Relaxed structures from a DFT study of an O vacancy near the interface of amorphous Al2O3 on β-Ga2O3(-201)

They can include metastable forms and reference structures, such as a clean host or a free molecule. Learned potentials proposed many of the starting structures, and made any amorphous part.

A periodic cell (Al48Ga60O161, charge +2), relaxed in r2SCAN:
269
Lattice="10.5862 0 0 0.3246 10.5813 0 0 0 25.3893" pbc="T T T"
Al 0.447 9.934 0.05
Ga 5.88 8.683 0.198
Ga 9.868 2.226 0.33
Ga 3.663 6.617 0.274
Ga 7.799 0.132 0.47
Ga 1.682 4.186 0.495
O 5.473 6.895 0.719
O 3.368 4.821 0.835
O 7.624 8.989 0.928
O 0.946 2.631 1.092
O 0.402 5.474 1.119
O 9.567 0.447 1.164
O 3.886 1.905 1.228
O 8.639 3.345 1.248
O 6.135 4.005 1.213
O 8.385 6.088 1.157
O 4.712 9.908 1.159
O 6.638 1.421 1.282
O 2.598 7.673 1.309
O 10.467 8.472 1.317
O 1.82 10.422 1.329
Ga 6.418 5.854 2.043
Ga 4.317 3.745 2.126
Ga 8.673 8.002 2.196
Ga 3.169 9.254 2.22
Ga 2.036 1.573 2.256
Ga 1.02 7.17 2.272
Ga 5.017 0.769 2.447
Ga 9.332 4.955 2.508
Ga 7.215 2.877 2.552
Ga 10.813 10.091 2.646
O 2.712 3.198 3.142
O 4.902 5.309 3.142
O 7.085 7.349 3.123
O 3.277 0.383 3.313
O 9.859 6.708 3.27
O 5.46 2.498 3.361
O 7.644 4.611 3.367
O 2.043 6.008 3.435
O 4.267 8.159 3.427
O 1.464 8.819 3.419
O 9.213 9.44 3.432
O 0.59 1.055 3.496
O 10.476 3.884 3.514
O 6.443 10.219 3.478
O 8.314 1.738 3.579
Ga 3.747 6.481 3.993
Ga 5.961 8.511 4.035
Ga 1.608 4.34 4.071
Ga 7.759 0.086 4.173
Ga 9.982 2.239 4.178
Ga 3.157 0.521 5.181
Ga 5.34 2.638 5.23
Ga 7.529 4.764 5.236
Ga 9.72 6.885 5.153
Ga 1.347 8.958 5.271
O 4.87 0.939 5.71
O 7.051 3.066 5.735
O 9.245 5.195 5.707
O 0.821 7.276 5.733
O 3.041 9.423 5.746
O 4.182 3.848 5.929
O 1.448 4.482 5.924
O 6.37 5.967 5.93
O 3.629 6.603 5.878
O 8.565 8.064 5.938
O 5.832 8.705 5.902
O 7.651 0.26 6
O 2.02 1.724 5.954
O 9.835 2.393 6.006
O 10.75 10.177 5.97
Ga 4.819 5.382 6.947
Ga 0.467 1.141 6.997
Ga 8.07 2.03 7.028
Ga 2.641 3.255 6.976
Ga 10.255 4.146 6.997
Ga 1.865 6.235 6.956
Ga 7.016 7.491 6.965
Ga 4.066 8.351 6.954
Ga 9.195 9.596 6.993
Ga 6.223 10.481 6.988
O 9.282 0.782 8.006
O 6.508 1.449 8.005
O 0.886 2.908 7.992
O 8.689 3.581 8.005
O 3.071 5.021 7.974
O 0.315 5.668 7.997
O 5.247 7.121 7.974
O 2.492 7.78 7.954
O 7.428 9.229 7.993
O 4.683 9.891 7.978
O 1.516 0.069 8.202
O 3.695 2.193 8.194
O 5.86 4.32 8.202
O 8.05 6.421 8.202
O 10.239 8.528 8.202
Ga 3.211 0.51 8.76
Ga 5.369 2.651 8.797
Ga 7.539 4.765 8.813
Ga 9.739 6.858 8.777
Ga 1.349 8.969 8.759
Ga 2.95 5.159 9.835
Ga 5.139 7.258 9.842
Ga 9.16 0.925 9.864
Ga 0.751 3.061 9.852
Ga 7.317 9.369 9.857
O 0.273 1.373 10.4
O 2.457 3.483 10.4
O 4.634 5.595 10.439
O 6.827 7.69 10.426
O 9.006 9.82 10.413
O 5.833 0.002 10.602
O 3.1 0.655 10.614
O 7.992 2.126 10.625
O 10.142 4.259 10.571
O 1.803 6.348 10.648
O 9.621 7.017 10.639
O 3.978 8.467 10.578
O 1.224 9.114 10.612
O 5.258 2.787 10.659
O 7.415 4.906 10.677
Ga 1.327 0.295 11.609
Ga 6.448 1.534 11.644
Ga 3.506 2.413 11.648
Ga 8.623 3.671 11.644
Ga 0.188 5.786 11.615
Ga 2.426 7.911 11.613
Ga 4.621 9.989 11.61
Ga 5.665 4.539 11.713
Ga 7.837 6.65 11.718
Ga 10.049 8.754 11.654
O 1.961 1.817 12.619
O 2.867 9.632 12.639
O 10.685 10.298 12.618
O 4.718 1.187 12.712
O 4.079 3.976 12.678
O 9.062 5.435 12.747
O 6.283 6.069 12.741
O 0.665 7.554 12.742
O 8.499 8.185 12.675
O 7.484 0.461 12.843
O 9.67 2.599 12.816
O 6.888 3.309 12.752
O 1.192 4.681 12.762
O 5.659 8.922 12.839
O 3.442 6.906 12.904
Ga 2.851 5.223 13.246
Ga 9.19 0.912 13.328
Ga 0.789 3.001 13.355
Ga 7.342 9.367 13.428
Ga 5.131 7.292 13.49
Al 2.812 9.735 14.404
Al 4.671 1.207 14.511
Al 6.885 3.371 14.547
Al 0.55 7.681 14.541
Al 9.092 5.525 14.561
O 4.461 10.154 14.943
O 6.292 1.764 15.038
O 1.309 0.218 15.13
O 8.533 3.904 15.082
O 2.695 5.095 15.062
O 10.718 6.026 15.075
O 2.165 8.242 15.121
O 9.097 1.001 15.164
O 0.743 2.912 15.176
O 3.497 2.309 15.303
O 5.609 4.496 15.261
O 7.98 6.688 15.34
O 7.262 9.511 15.282
O 5.315 7.378 15.352
O 9.991 8.777 15.363
Al 3.903 3.999 15.732
Al 6.403 6.063 15.939
Al 1.821 1.678 16.039
Al 7.313 0.684 16.145
Al 10.559 10.366 16.129
Al 9.703 2.707 16.152
Al 5.555 9.087 16.202
Al 1.323 5.262 16.319
Al 8.482 8.319 16.4
Al 2.348 8.353 16.919
O 5.636 0.159 17.114
O 0.182 1.375 17.052
O 8.079 2.274 17.059
O 10.65 4.194 17.181
O 8.809 10.214 17.201
O 3.107 4.319 17.285
O 1.534 6.797 17.288
O 3.944 9.085 17.262
O 6.89 5.239 17.416
O 6.798 8.142 17.391
O 1.019 9.434 17.483
O 2.579 1.09 17.594
O 9.336 7.23 17.711
Al 4.063 0.198 17.966
Al 7.259 3.384 18.199
Al 8.136 6.069 18.34
Al 1.006 0.388 18.446
O 5.473 3.218 18.465
Al 0.395 7.428 18.649
Al 4.01 4.161 18.734
Al 8.286 0.515 18.794
Al 10.304 4.23 18.893
O 8.558 4.408 18.98
Al 6.708 8.469 19.146
O 9.949 0.73 19.431
O 7.275 1.85 19.423
O 4.523 5.626 19.595
O 0.187 5.813 19.584
O 2.183 7.69 19.636
O 4.571 0.671 19.732
O 4.958 8.558 19.69
O 7.897 9.676 19.715
O 7.481 6.922 19.755
O 2.293 10.326 19.831
Al 5.591 2.167 19.928
O 0.416 3.023 19.96
Al 3.803 7.21 19.972
O 10.448 8.576 19.965
O 3.379 3.261 20.073
Al 4.07 9.945 20.692
Al 1.433 8.925 20.832
Al 1.897 3.221 20.874
Al 10.468 1.488 20.996
Al 9.185 9.411 20.985
O 5.791 3.406 21.274
Al 4.994 5.272 21.331
Al 0.34 5.892 21.33
Al 7.969 6.485 21.396
O 4.069 6.859 21.698
O 1.621 4.731 21.815
O 10.531 10.398 21.82
O 1.516 1.854 21.917
O 9.24 5.269 21.856
O 2.849 9.353 21.936
O 8.716 7.968 21.993
O 5.35 9.44 22.039
O 6.384 6.216 22.089
O 0.9 7.385 22.066
O 9.368 2.264 22.223
O 8.085 10.551 22.295
Al 5.322 7.67 22.71
Al 8.931 3.814 22.95
O 4.336 4.588 22.903
Al 5.708 3.466 23.044
Al 6.658 9.973 23.027
Al 9.189 0.664 23.222
Al 2.647 4.787 23.262
Al 1.723 1.718 23.666
O 7.299 3.901 23.715
Al 3.108 9.422 23.662
Al 1.006 7.381 23.799
O 6.899 8.245 23.776
Al 8.707 8.205 23.761
O 3.072 0.573 24.097
O 2.121 3.374 24.178
O 4.289 8.152 24.198
O 0.216 1.035 24.328
O 2.212 6.159 24.281
O 9.89 6.97 24.291
O 1.531 8.956 24.343
O 5.405 2.385 24.36
O 9.886 4.102 24.417
O 9.447 9.693 24.355
O 8.243 1.604 24.645
O 6.161 10.484 24.617
Al 4.5 1.03 25.142
Al 6.966 2.886 25.301
Al 9.614 5.579 25.345

A periodic cell (Al48Ga60O161, charge +1, net moment 1 μB), relaxed in r2SCAN:
269
Lattice="10.5862 0 0 0.3246 10.5813 0 0 0 25.3893" pbc="T T T"
Al 0.498 9.924 0.043
Ga 5.998 8.651 0.142
Ga 3.699 6.641 0.242
Ga 7.854 0.119 0.423
Ga 9.906 2.234 0.36
Ga 1.709 4.217 0.479
O 3.397 4.842 0.841
O 5.471 6.92 0.791
O 7.638 9.047 1.042
O 0.998 2.655 1.106
O 0.423 5.501 1.096
O 4.79 9.944 1.109
O 9.614 0.453 1.184
O 3.918 1.903 1.234
O 6.203 4 1.171
O 8.412 6.114 1.163
O 6.681 1.427 1.259
O 2.631 7.685 1.295
O 10.514 8.482 1.316
O 1.875 10.422 1.323
O 8.786 3.372 1.366
Ga 6.47 5.863 2.038
Ga 4.36 3.748 2.101
Ga 2.093 1.584 2.246
Ga 8.712 8.005 2.201
Ga 3.231 9.264 2.18
Ga 1.059 7.176 2.259
Ga 5.082 0.78 2.44
Ga 7.279 2.882 2.508
Ga 9.388 4.935 2.481
Ga 10.857 10.097 2.64
O 4.953 5.295 3.146
O 2.775 3.196 3.167
O 7.136 7.341 3.165
O 3.332 0.376 3.304
O 5.517 2.507 3.345
O 9.903 6.705 3.265
O 7.677 4.622 3.36
O 2.086 6.016 3.433
O 4.305 8.175 3.42
O 1.505 8.822 3.416
O 0.644 1.06 3.5
O 9.275 9.431 3.467
O 6.475 10.237 3.509
O 8.346 1.747 3.597
O 10.528 3.907 3.557
Ga 3.795 6.485 3.967
Ga 6.002 8.519 4.025
Ga 1.665 4.344 4.072
Ga 7.809 0.086 4.166
Ga 10.025 2.248 4.163
Ga 9.745 6.886 5.136
Ga 3.186 0.521 5.164
Ga 5.372 2.644 5.206
Ga 7.555 4.768 5.213
Ga 1.373 8.957 5.257
O 4.89 0.954 5.719
O 7.072 3.079 5.748
O 9.261 5.206 5.724
O 0.841 7.28 5.742
O 3.061 9.432 5.755
O 4.214 3.841 5.938
O 1.484 4.485 5.933
O 6.399 5.962 5.942
O 3.66 6.605 5.869
O 5.856 8.707 5.903
O 7.679 0.259 6.002
O 2.052 1.718 5.965
O 9.864 2.39 6.003
O 8.596 8.057 5.951
O 10.782 10.171 5.985
Ga 4.845 5.38 6.942
Ga 1.89 6.233 6.949
Ga 4.09 8.35 6.943
Ga 0.493 1.139 6.993
Ga 8.095 2.028 7.018
Ga 2.669 3.252 6.975
Ga 10.279 4.144 6.988
Ga 7.041 7.489 6.962
Ga 9.22 9.593 6.991
Ga 6.245 10.481 6.978
O 9.302 0.781 8.011
O 6.535 1.445 8.012
O 0.906 2.905 7.994
O 8.717 3.574 8.014
O 3.094 5.022 7.978
O 0.34 5.662 8.005
O 5.265 7.121 7.976
O 2.516 7.777 7.958
O 7.445 9.228 7.995
O 4.706 9.89 7.983
O 1.531 0.071 8.219
O 3.711 2.195 8.212
O 5.876 4.322 8.216
O 8.065 6.422 8.218
O 10.255 8.529 8.218
Ga 3.23 0.507 8.76
Ga 5.391 2.646 8.795
Ga 7.561 4.759 8.809
Ga 9.76 6.853 8.776
Ga 1.369 8.965 8.759
Ga 0.751 3.058 9.848
Ga 2.952 5.157 9.834
Ga 5.14 7.257 9.839
Ga 9.161 0.923 9.863
Ga 7.318 9.368 9.854
O 0.271 1.374 10.412
O 2.453 3.484 10.408
O 4.633 5.596 10.445
O 6.825 7.692 10.433
O 9.005 9.82 10.422
O 3.099 0.651 10.621
O 7.994 2.12 10.638
O 10.146 4.248 10.588
O 9.627 7.01 10.644
O 3.976 8.461 10.588
O 1.225 9.107 10.619
O 6.157 10.578 10.612
O 5.262 2.782 10.663
O 7.422 4.899 10.678
O 1.802 6.341 10.659
Ga 1.323 0.291 11.615
Ga 3.501 2.409 11.646
Ga 0.189 5.779 11.627
Ga 2.421 7.904 11.623
Ga 4.616 9.985 11.616
Ga 6.447 1.529 11.653
Ga 8.62 3.664 11.656
Ga 5.664 4.532 11.71
Ga 7.839 6.641 11.713
Ga 10.049 8.747 11.657
O 1.957 1.814 12.633
O 10.679 10.292 12.626
O 4.707 1.179 12.713
O 4.077 3.97 12.677
O 6.282 6.062 12.733
O 8.496 8.176 12.674
O 2.853 9.627 12.653
O 9.66 2.587 12.833
O 6.878 3.309 12.767
O 1.189 4.674 12.782
O 9.062 5.429 12.754
O 0.657 7.549 12.762
O 5.646 8.917 12.848
O 7.478 0.453 12.853
O 3.433 6.897 12.91
Ga 9.183 0.9 13.345
Ga 2.852 5.211 13.263
Ga 0.776 2.995 13.365
Ga 7.335 9.354 13.426
Ga 5.127 7.276 13.482
Al 2.775 9.728 14.419
Al 4.651 1.205 14.509
Al 6.856 3.379 14.57
Al 9.084 5.518 14.57
Al 0.535 7.666 14.567
O 6.266 1.76 15.028
O 4.424 10.158 14.953
O 1.268 0.225 15.137
O 8.517 3.899 15.081
O 2.693 5.098 15.076
O 10.71 6.01 15.099
O 2.145 8.236 15.15
O 9.071 0.979 15.185
O 0.709 2.894 15.193
O 3.48 2.319 15.309
O 5.583 4.507 15.296
O 7.967 6.681 15.334
O 5.287 7.367 15.338
O 7.24 9.487 15.274
O 9.966 8.759 15.391
Al 3.884 4.003 15.78
Al 1.816 1.686 15.998
Al 6.399 6.093 15.994
Al 7.294 0.681 16.142
Al 9.646 2.728 16.184
Al 5.545 9.06 16.177
Al 10.492 10.352 16.165
Al 1.319 5.237 16.368
Al 8.456 8.283 16.419
O 8.004 2.277 17.038
Al 2.332 8.329 16.957
O 5.635 0.129 17.086
O 0.111 1.377 17.116
O 10.593 4.175 17.188
O 8.731 10.192 17.238
O 2.937 4.318 17.29
O 1.51 6.791 17.329
O 6.742 8.05 17.349
O 3.939 9.057 17.273
O 6.913 5.206 17.424
O 2.592 1.047 17.543
O 1.025 9.46 17.461
O 9.32 7.18 17.712
Al 4.077 0.149 17.926
Al 7.143 3.335 18.209
Al 1.055 0.429 18.312
O 5.314 3.295 18.322
Al 8.202 5.942 18.356
Al 3.884 4.208 18.73
Al 0.357 7.406 18.696
Al 7.929 0.438 18.864
Al 10.301 4.119 18.921
O 8.55 4.275 18.988
Al 6.666 8.267 19.129
O 6.922 1.821 19.322
O 0.208 5.739 19.573
O 2.16 7.897 19.617
O 4.433 0.564 19.677
O 4.289 5.629 19.681
O 7.495 6.784 19.737
O 4.968 8.437 19.722
O 7.648 9.566 19.733
O 9.321 0.589 19.86
Al 5.264 2.259 19.887
O 0.486 2.863 19.875
O 1.281 0.146 19.972
O 3.42 3.068 19.994
O 10.362 8.537 19.956
Al 3.683 7.241 20.13
Al 4.473 9.809 20.815
Al 10.615 1.242 20.931
Al 1.934 3.103 20.859
Al 1.305 9.079 20.862
Al 9.142 9.558 20.902
O 5.775 3.567 21.106
Al 0.373 5.843 21.327
Al 5.041 5.309 21.369
Al 8.029 6.486 21.408
O 1.685 4.671 21.737
O 9.287 5.236 21.846
O 4.149 6.9 21.809
O 2.984 9.433 21.777
O 10.671 10.216 21.948
O 1.618 1.823 21.977
O 0.968 7.339 22.025
O 8.689 8.016 21.956
O 6.448 6.207 22.083
O 5.601 9.374 22.103
O 9.549 2.198 22.243
O 8.206 10.571 22.298
Al 6.25 0.079 22.808
Al 5.529 7.656 22.836
Al 5.68 3.259 22.878
Al 8.966 3.728 22.918
O 4.348 4.491 22.861
Al 9.318 0.638 23.23
Al 2.675 4.757 23.229
O 7.272 3.75 23.569
Al 3.149 9.403 23.57
Al 1.783 1.707 23.704
Al 8.672 8.253 23.712
Al 1.023 7.372 23.76
O 6.955 7.944 23.997
O 3.115 0.525 24.106
O 2.12 3.385 24.189
O 4.321 8.167 24.199
O 2.231 6.139 24.25
O 9.913 7.015 24.257
O 1.573 8.952 24.279
O 0.281 1.011 24.375
O 5.357 2.352 24.37
O 9.84 4.127 24.42
O 9.447 9.708 24.405
O 6.274 10.466 24.55
O 8.303 1.643 24.67
Al 4.537 0.929 25.179
Al 6.907 2.854 25.208
Al 9.621 5.632 25.313

A periodic cell (Al48Ga60O161, charge +2), relaxed in r2SCAN:
269
Lattice="10.5862 0 0 0.3246 10.5813 0 0 0 25.3893" pbc="T T T"
Al 0.519 9.922 0.05
Ga 5.952 8.685 0.236
Ga 9.924 2.227 0.346
Ga 3.707 6.614 0.263
Ga 7.878 0.124 0.485
Ga 1.734 4.188 0.508
O 5.519 6.894 0.709
O 3.42 4.822 0.84
O 7.659 9.016 1.002
O 1.007 2.628 1.105
O 0.449 5.473 1.114
O 8.432 6.094 1.147
O 9.631 0.443 1.184
O 3.943 1.899 1.218
O 6.201 3.992 1.177
O 4.764 9.909 1.163
O 6.695 1.427 1.266
O 8.752 3.359 1.312
O 2.643 7.668 1.299
O 10.525 8.466 1.313
O 1.879 10.411 1.33
Ga 6.478 5.846 2.033
Ga 4.373 3.738 2.117
Ga 8.725 7.989 2.204
Ga 3.218 9.247 2.215
Ga 2.087 1.567 2.263
Ga 1.067 7.16 2.269
Ga 5.068 0.768 2.446
Ga 7.275 2.874 2.53
Ga 9.386 4.929 2.496
Ga 10.863 10.082 2.65
O 2.771 3.192 3.148
O 4.957 5.302 3.13
O 7.13 7.339 3.132
O 3.325 0.381 3.314
O 5.512 2.498 3.349
O 9.904 6.696 3.266
O 7.682 4.612 3.358
O 2.094 6 3.432
O 4.313 8.153 3.422
O 1.512 8.809 3.421
O 9.269 9.426 3.45
O 0.642 1.045 3.505
O 10.529 3.882 3.537
O 6.485 10.221 3.489
O 8.356 1.732 3.584
Ga 3.797 6.472 3.986
Ga 6.006 8.508 4.034
Ga 1.662 4.332 4.077
Ga 7.808 0.077 4.174
Ga 10.027 2.233 4.177
Ga 9.746 6.879 5.147
Ga 3.186 0.519 5.18
Ga 5.37 2.638 5.218
Ga 7.555 4.762 5.224
Ga 1.375 8.952 5.27
O 4.896 0.942 5.712
O 7.077 3.067 5.736
O 9.267 5.194 5.712
O 0.846 7.271 5.735
O 3.067 9.422 5.749
O 4.209 3.84 5.93
O 1.48 4.478 5.93
O 6.396 5.961 5.932
O 3.659 6.598 5.875
O 8.592 8.055 5.942
O 5.859 8.702 5.902
O 7.679 0.255 6.002
O 2.047 1.718 5.962
O 9.861 2.385 6.007
O 10.778 10.168 5.979
Ga 4.843 5.376 6.947
Ga 0.49 1.135 7
Ga 8.093 2.025 7.024
Ga 2.666 3.25 6.979
Ga 10.277 4.14 6.994
Ga 1.888 6.228 6.954
Ga 7.039 7.485 6.965
Ga 4.089 8.346 6.951
Ga 9.218 9.589 6.995
Ga 6.246 10.477 6.985
O 9.3 0.777 8.011
O 6.531 1.444 8.009
O 0.904 2.902 7.995
O 8.711 3.574 8.011
O 3.091 5.017 7.976
O 0.336 5.661 8.002
O 5.265 7.117 7.975
O 2.512 7.775 7.956
O 7.445 9.224 7.995
O 4.704 9.888 7.981
O 1.532 0.064 8.213
O 3.712 2.189 8.204
O 5.877 4.315 8.208
O 8.066 6.416 8.21
O 10.256 8.523 8.211
Ga 3.229 0.505 8.764
Ga 5.388 2.644 8.798
Ga 7.558 4.758 8.813
Ga 9.757 6.85 8.778
Ga 1.366 8.963 8.762
Ga 2.948 5.156 9.834
Ga 5.137 7.256 9.84
Ga 9.159 0.922 9.866
Ga 0.748 3.057 9.851
Ga 7.316 9.366 9.856
O 0.269 1.372 10.411
O 2.451 3.482 10.406
O 4.63 5.594 10.442
O 6.822 7.69 10.432
O 9.003 9.819 10.421
O 3.095 0.653 10.621
O 7.99 2.12 10.636
O 10.139 4.249 10.582
O 9.62 7.011 10.642
O 3.972 8.464 10.582
O 1.22 9.109 10.619
O 6.155 10.578 10.609
O 5.258 2.783 10.662
O 7.416 4.899 10.678
O 1.798 6.341 10.655
Ga 1.319 0.292 11.616
Ga 3.497 2.41 11.647
Ga 0.182 5.779 11.622
Ga 2.417 7.907 11.616
Ga 4.612 9.986 11.612
Ga 6.443 1.53 11.65
Ga 8.616 3.665 11.653
Ga 5.66 4.532 11.71
Ga 7.833 6.641 11.713
Ga 10.044 8.748 11.658
O 1.954 1.815 12.636
O 10.676 10.292 12.63
O 4.704 1.181 12.712
O 4.072 3.971 12.68
O 6.278 6.062 12.735
O 8.492 8.176 12.676
O 2.851 9.63 12.65
O 9.655 2.591 12.835
O 6.873 3.307 12.764
O 1.179 4.675 12.776
O 9.055 5.427 12.753
O 0.651 7.549 12.756
O 5.64 8.922 12.849
O 7.473 0.456 12.856
O 3.428 6.903 12.902
Ga 2.843 5.218 13.244
Ga 9.179 0.902 13.341
Ga 0.772 2.997 13.364
Ga 7.33 9.356 13.421
Ga 5.121 7.279 13.477
Al 2.773 9.734 14.414
Al 4.648 1.207 14.504
Al 6.85 3.379 14.562
Al 9.076 5.518 14.566
Al 0.527 7.67 14.556
O 6.261 1.762 15.038
O 4.422 10.163 14.962
O 1.268 0.228 15.143
O 8.507 3.899 15.087
O 2.681 5.112 15.06
O 10.7 6.016 15.097
O 2.139 8.24 15.141
O 9.067 0.986 15.186
O 0.707 2.902 15.195
O 3.475 2.32 15.303
O 5.577 4.508 15.289
O 7.962 6.684 15.334
O 5.28 7.37 15.336
O 7.234 9.493 15.274
O 9.961 8.764 15.389
Al 3.871 4.011 15.746
Al 1.816 1.693 15.996
Al 6.391 6.091 15.979
Al 7.298 0.679 16.133
Al 9.644 2.73 16.182
Al 5.54 9.063 16.172
Al 10.491 10.355 16.159
Al 1.306 5.24 16.351
Al 8.449 8.288 16.408
Al 2.326 8.331 16.94
O 5.637 0.127 17.108
O 0.112 1.379 17.117
O 8.008 2.27 17.057
O 10.581 4.184 17.188
O 8.726 10.195 17.238
O 2.925 4.314 17.265
O 1.509 6.791 17.326
O 6.739 8.051 17.346
O 3.931 9.061 17.278
O 6.907 5.207 17.416
O 2.595 1.054 17.55
O 1.018 9.456 17.463
O 9.31 7.191 17.718
Al 4.075 0.152 17.928
Al 7.146 3.353 18.198
Al 1.056 0.427 18.302
O 5.315 3.324 18.336
Al 8.184 5.959 18.349
Al 3.864 4.216 18.699
Al 0.35 7.421 18.68
Al 7.914 0.463 18.85
Al 10.289 4.137 18.918
O 8.538 4.299 19
Al 6.663 8.287 19.113
O 6.912 1.847 19.338
O 0.21 5.752 19.576
O 2.151 7.912 19.609
O 4.429 0.595 19.707
O 4.302 5.63 19.654
O 7.465 6.79 19.742
O 4.959 8.456 19.706
O 7.642 9.579 19.733
O 9.302 0.602 19.861
Al 5.251 2.287 19.86
O 0.468 2.882 19.882
O 1.271 0.157 19.968
O 3.41 3.104 19.991
O 10.36 8.546 19.953
Al 3.677 7.247 20.066
Al 4.433 9.815 20.793
Al 10.604 1.256 20.922
Al 1.918 3.121 20.852
Al 1.296 9.089 20.859
Al 9.146 9.581 20.874
O 5.713 3.489 21.213
Al 4.997 5.309 21.346
Al 0.375 5.862 21.326
Al 8.016 6.484 21.4
O 1.688 4.684 21.75
O 4.104 6.9 21.755
O 2.963 9.45 21.779
O 9.285 5.247 21.856
O 8.714 8.002 21.948
O 10.653 10.228 21.941
O 1.615 1.838 21.97
O 0.969 7.352 22.037
O 6.422 6.208 22.103
O 5.529 9.369 22.09
O 9.538 2.2 22.243
O 7.843 -0.001 22.301
Al 5.422 7.623 22.787
Al 9.009 3.739 22.927
O 4.366 4.611 22.929
Al 5.729 3.461 22.997
Al 6.805 9.943 23.09
Al 9.303 0.641 23.227
Al 2.666 4.761 23.248
O 7.341 3.835 23.646
Al 3.157 9.425 23.568
Al 1.779 1.712 23.695
Al 8.807 8.196 23.706
Al 1.071 7.368 23.77
O 6.995 8.215 23.842
O 3.131 0.549 24.084
O 2.154 3.375 24.199
O 4.333 8.171 24.18
O 5.428 2.358 24.309
O 2.257 6.143 24.267
O 9.962 6.96 24.267
O 1.595 8.956 24.285
O 0.288 1.006 24.369
O 9.914 4.091 24.42
O 9.479 9.685 24.39
O 6.231 10.473 24.636
O 8.314 1.61 24.665
Al 4.544 1 25.138
Al 6.975 2.844 25.247
Al 9.661 5.578 25.334
